Relaxed structures: F-43m ZnTe(111)A on R-3m Sb2Te3(0001)

4 cells of ZnTe(111)A on 4 of Sb2Te3(0001), with [1-10] along [1-210]; the film is strained by −0.5% and −0.5% in the plane and +0.4% along its normal. The learned potential PET-MAD placed the film on the substrate, for up to three pairs of terminations. DFT then relaxed up to 6 Å on each side of the interface, with the rest of the substrate held and the rest of the film rigid, and the same atoms of each slab alone.

The interface (24 Sb, 64 Te and 28 Zn atoms), relaxed in r2SCAN+rVV10:
116
Lattice="8.5641 0 0 -4.2821 7.4168 0 0 0 67.2" pbc="T T F"
Te 0.005 0 6.774
Te 4.287 0 6.774
Te -2.136 3.709 6.774
Te 2.146 3.709 6.774
Sb 2.145 1.239 8.465
Sb 6.427 1.239 8.465
Sb 0.004 4.948 8.465
Sb 4.286 4.948 8.465
Te 0.002 2.474 10.437
Te 4.284 2.474 10.437
Te -2.139 6.183 10.437
Te 2.143 6.183 10.437
Sb 0 0 12.405
Sb 4.282 0 12.405
Sb -2.141 3.708 12.405
Sb 2.141 3.708 12.405
Te 2.141 1.236 14.106
Te 6.423 1.236 14.106
Te 0 4.944 14.106
Te 4.282 4.944 14.106
Te 0 2.472 17.135
Te 4.282 2.472 17.135
Te -2.141 6.181 17.135
Te 2.141 6.181 17.135
Sb 0 0 18.836
Sb 4.282 0 18.836
Sb -2.141 3.708 18.836
Sb 2.141 3.708 18.836
Te 2.141 1.236 20.81
Te 6.423 1.236 20.81
Te 0 4.944 20.81
Te 4.282 4.944 20.81
Sb 0 2.472 22.784
Sb 4.282 2.472 22.784
Sb -2.141 6.181 22.784
Sb 2.141 6.181 22.784
Te 0 0 24.485
Te 4.282 0 24.485
Te -2.141 3.708 24.485
Te 2.141 3.708 24.485
Te 2.141 1.236 27.514
Te 6.423 1.236 27.514
Te 0 4.944 27.514
Te 4.282 4.944 27.514
Sb 0 2.472 29.215
Sb 4.282 2.472 29.215
Sb -2.141 6.181 29.215
Sb 2.141 6.181 29.215
Te 0.001 0.001 31.174
Te 4.28 0.002 31.194
Te -2.143 3.711 31.195
Te 2.14 3.711 31.197
Sb 2.179 1.254 33.165
Sb 6.396 1.252 33.163
Sb 0.004 4.942 33.158
Sb 4.285 4.903 33.164
Te -0.007 2.48 34.85
Te -2.148 6.186 34.849
Te 2.132 6.185 34.849
Te 4.279 2.476 34.904
Zn 0.011 2.653 37.807
Zn -2.009 6.12 37.799
Zn 2.007 6.106 37.807
Te 4.284 0.237 38.105
Te 2.367 3.595 38.102
Te 6.231 3.613 38.105
Te 0.001 0.017 38.166
Zn 4.293 0.013 40.738
Zn -2.128 3.723 40.738
Zn 2.158 3.719 40.736
Zn 0.011 0.014 40.827
Te 0.018 4.955 41.64
Te 2.163 1.251 41.667
Te 6.427 1.254 41.667
Te 4.297 4.948 41.667
Zn 2.151 1.252 44.292
Zn 6.433 1.252 44.292
Zn 0.01 4.96 44.292
Zn 4.292 4.96 44.292
Te 0.009 2.487 45.185
Te 4.291 2.487 45.185
Te -2.132 6.195 45.185
Te 2.15 6.195 45.185
Zn 0.01 2.488 47.82
Zn 4.292 2.488 47.82
Zn -2.131 6.196 47.82
Zn 2.151 6.196 47.82
Te 0.009 0.014 48.713
Te 4.291 0.014 48.713
Te -2.132 3.723 48.713
Te 2.15 3.723 48.713
Zn 0.01 0.015 51.348
Zn 4.292 0.015 51.348
Zn -2.131 3.724 51.348
Zn 2.151 3.724 51.348
Te 2.15 1.25 52.24
Te 6.432 1.25 52.24
Te 0.009 4.959 52.24
Te 4.291 4.959 52.24
Zn 2.151 1.252 54.876
Zn 6.433 1.252 54.876
Zn 0.01 4.96 54.876
Zn 4.292 4.96 54.876
Te 2.15 6.194 55.512
Te 0.004 2.491 55.834
Te 4.295 2.489 55.829
Te -2.133 6.192 55.831
Zn 2.147 6.215 57.996
Zn -0.143 2.585 58.519
Zn 4.429 2.577 58.515
Zn -2.143 6.042 58.517
Te 2.144 3.794 59.33
Te 0.056 7.406 59.327
Te 4.224 7.412 59.333
Te -2.144 3.735 59.665
Zn 2.142 6.197 60.433

The strained slab of F-43m ZnTe(111)A alone (28 Te and 28 Zn atoms), relaxed in r2SCAN+rVV10:
56
Lattice="8.5641 0 0 -4.2821 7.4168 0 0 0 35.84" pbc="T T F"
Zn 0.027 2.678 6.738
Zn -1.982 6.116 6.737
Zn 2.002 6.096 6.737
Te 0.011 0.021 6.808
Te 4.295 0.246 6.758
Te 2.392 3.591 6.757
Te 6.239 3.614 6.758
Zn 4.302 0.025 9.403
Zn -2.13 3.719 9.402
Zn 2.175 3.716 9.401
Zn 0.019 0.017 9.486
Te 2.169 1.252 10.347
Te 6.438 1.254 10.347
Te 0.025 4.957 10.316
Te 4.306 4.953 10.347
Zn 2.162 1.249 12.97
Zn 6.444 1.249 12.97
Zn 0.021 4.957 12.97
Zn 4.303 4.957 12.97
Te 0.02 2.484 13.863
Te 4.302 2.484 13.863
Te -2.122 6.192 13.863
Te 2.161 6.192 13.863
Zn 0.021 2.485 16.498
Zn 4.303 2.485 16.498
Zn -2.12 6.194 16.498
Zn 2.162 6.194 16.498
Te 0.02 0.012 17.39
Te 4.302 0.012 17.39
Te -2.122 3.72 17.39
Te 2.161 3.72 17.39
Zn 0.021 0.013 20.026
Zn 4.303 0.013 20.026
Zn -2.12 3.721 20.026
Zn 2.162 3.721 20.026
Te 2.161 1.248 20.918
Te 6.443 1.248 20.918
Te 0.02 4.956 20.918
Te 4.302 4.956 20.918
Zn 2.162 1.249 23.554
Zn 6.444 1.249 23.554
Zn 0.021 4.957 23.554
Zn 4.303 4.957 23.554
Te 2.161 6.192 24.19
Te 0.015 2.488 24.511
Te 4.305 2.487 24.507
Te -2.122 6.189 24.509
Zn 2.158 6.213 26.674
Zn -0.133 2.583 27.197
Zn 4.44 2.574 27.193
Zn -2.133 6.04 27.195
Te 2.155 3.791 28.008
Te 0.067 7.404 28.004
Te 4.235 7.41 28.011
Te -2.133 3.732 28.343
Zn 2.153 6.194 29.111

The interface (24 Sb, 64 Te and 28 Zn atoms), relaxed in r2SCAN+rVV10:
116
Lattice="8.5641 0 0 -4.2821 7.4168 0 0 0 69.12" pbc="T T F"
Te 0.005 0 7.185
Te 4.287 0 7.185
Te -2.136 3.709 7.185
Te 2.146 3.709 7.185
Sb 2.145 1.239 8.876
Sb 6.427 1.239 8.876
Sb 0.004 4.948 8.876
Sb 4.286 4.948 8.876
Te 0.002 2.474 10.848
Te 4.284 2.474 10.848
Te -2.139 6.183 10.848
Te 2.143 6.183 10.848
Sb 0 0 12.816
Sb 4.282 0 12.816
Sb -2.141 3.708 12.816
Sb 2.141 3.708 12.816
Te 2.141 1.236 14.517
Te 6.423 1.236 14.517
Te 0 4.944 14.517
Te 4.282 4.944 14.517
Te 0 2.472 17.546
Te 4.282 2.472 17.546
Te -2.141 6.181 17.546
Te 2.141 6.181 17.546
Sb 0 0 19.247
Sb 4.282 0 19.247
Sb -2.141 3.708 19.247
Sb 2.141 3.708 19.247
Te 2.141 1.236 21.221
Te 6.423 1.236 21.221
Te 0 4.944 21.221
Te 4.282 4.944 21.221
Sb 0 2.472 23.195
Sb 4.282 2.472 23.195
Sb -2.141 6.181 23.195
Sb 2.141 6.181 23.195
Te 0 0 24.896
Te 4.282 0 24.896
Te -2.141 3.708 24.896
Te 2.141 3.708 24.896
Te 2.141 1.236 27.925
Te 6.423 1.236 27.925
Te 0 4.944 27.925
Te 4.282 4.944 27.925
Sb 0 2.472 29.626
Sb 4.282 2.472 29.626
Sb -2.141 6.181 29.626
Sb 2.141 6.181 29.626
Te -0.005 0.031 31.584
Te 4.274 0.003 31.64
Te -2.128 3.699 31.586
Te 2.11 3.695 31.582
Sb 4.243 4.963 33.524
Sb 2.142 1.233 33.597
Sb 6.442 1.242 33.594
Sb 0.002 4.921 33.592
Te 4.276 2.568 35.236
Te -2.231 6.133 35.231
Te -0.01 2.476 35.333
Te 2.166 6.163 35.278
Te 4.005 0.145 37.642
Zn 5.402 1.439 39.405
Zn -0.708 5.701 39.401
Zn 1.1 1.813 40.19
Te -1.115 3.095 40.298
Zn 3.385 5.437 40.496
Te 3.407 2.896 40.644
Te -2.968 6.689 40.642
Te 1.246 6.673 40.927
Zn -0.978 3.011 43.116
Zn 3.337 2.998 43.292
Zn -3.091 6.696 43.292
Zn 1.198 6.698 43.477
Te 3.334 0.521 44.192
Te 7.616 0.521 44.192
Te 1.193 4.229 44.192
Te 5.475 4.229 44.192
Zn 3.335 0.522 46.827
Zn 7.617 0.522 46.827
Zn 1.194 4.23 46.827
Zn 5.476 4.23 46.827
Te 1.193 1.757 47.72
Te 5.475 1.757 47.72
Te -0.948 5.465 47.72
Te 3.334 5.465 47.72
Zn 1.194 1.758 50.355
Zn 5.476 1.758 50.355
Zn -0.947 5.466 50.355
Zn 3.335 5.466 50.355
Te -0.948 2.993 51.248
Te 3.334 2.993 51.248
Te -3.089 6.701 51.248
Te 1.193 6.701 51.248
Zn -0.947 2.994 53.883
Zn 3.335 2.994 53.883
Zn -3.088 6.702 53.883
Zn 1.194 6.702 53.883
Te 3.334 0.521 54.776
Te 7.616 0.521 54.776
Te 1.193 4.229 54.776
Te 5.475 4.229 54.776
Zn 3.344 0.538 57.408
Zn 7.592 0.541 57.408
Zn 1.187 4.239 57.401
Zn 5.469 4.221 57.409
Te 1.184 1.751 58.304
Te 5.467 1.767 58.275
Te -0.968 5.481 58.307
Te 3.339 5.483 58.306
Zn 5.463 1.776 60.898
Zn 1.18 2.335 60.858
Zn -0.469 5.197 60.866
Zn 2.835 5.201 60.863
Te -1.009 2.979 62.021
Te 3.371 2.979 62.023
Te 1.182 6.777 62.019

The strained slab of F-43m ZnTe(111)A alone (28 Te and 28 Zn atoms), relaxed in r2SCAN+rVV10:
56
Lattice="8.5641 0 0 -4.2821 7.4168 0 0 0 38.4" pbc="T T F"
Te 4.175 0.027 6.912
Zn 5.322 1.354 8.792
Zn -0.685 5.785 8.791
Zn 1.016 1.854 9.727
Te -1.192 3.124 9.741
Zn 3.387 5.429 9.94
Te 3.376 2.879 10.059
Te -2.976 6.714 10.059
Te 1.246 6.661 10.388
Zn -1.006 3.018 12.545
Zn 3.321 2.998 12.717
Zn -3.107 6.698 12.717
Zn 1.177 6.703 12.929
Te 3.314 0.524 13.624
Te 7.596 0.524 13.624
Te 1.173 4.233 13.624
Te 5.455 4.233 13.624
Zn 3.315 0.525 16.26
Zn 7.597 0.525 16.26
Zn 1.174 4.234 16.26
Zn 5.456 4.234 16.26
Te 1.173 1.76 17.152
Te 5.455 1.76 17.152
Te -0.968 5.469 17.152
Te 3.314 5.469 17.152
Zn 1.174 1.762 19.788
Zn 5.456 1.762 19.788
Zn -0.967 5.47 19.788
Zn 3.315 5.47 19.788
Te -0.968 2.997 20.68
Te 3.314 2.997 20.68
Te -3.109 6.705 20.68
Te 1.173 6.705 20.68
Zn -0.967 2.998 23.315
Zn 3.315 2.998 23.315
Zn -3.108 6.706 23.315
Zn 1.174 6.706 23.315
Te 3.314 0.524 24.208
Te 7.596 0.524 24.208
Te 1.173 4.233 24.208
Te 5.455 4.233 24.208
Zn 3.324 0.542 26.841
Zn 7.572 0.544 26.841
Zn 1.167 4.243 26.834
Zn 5.449 4.224 26.841
Te 1.164 1.754 27.736
Te 5.446 1.771 27.707
Te -0.988 5.485 27.74
Te 3.318 5.487 27.738
Zn 5.443 1.78 30.33
Zn 1.16 2.338 30.291
Zn -0.489 5.201 30.298
Zn 2.815 5.204 30.296
Te -1.029 2.983 31.454
Te 3.351 2.983 31.456
Te 1.161 6.781 31.452
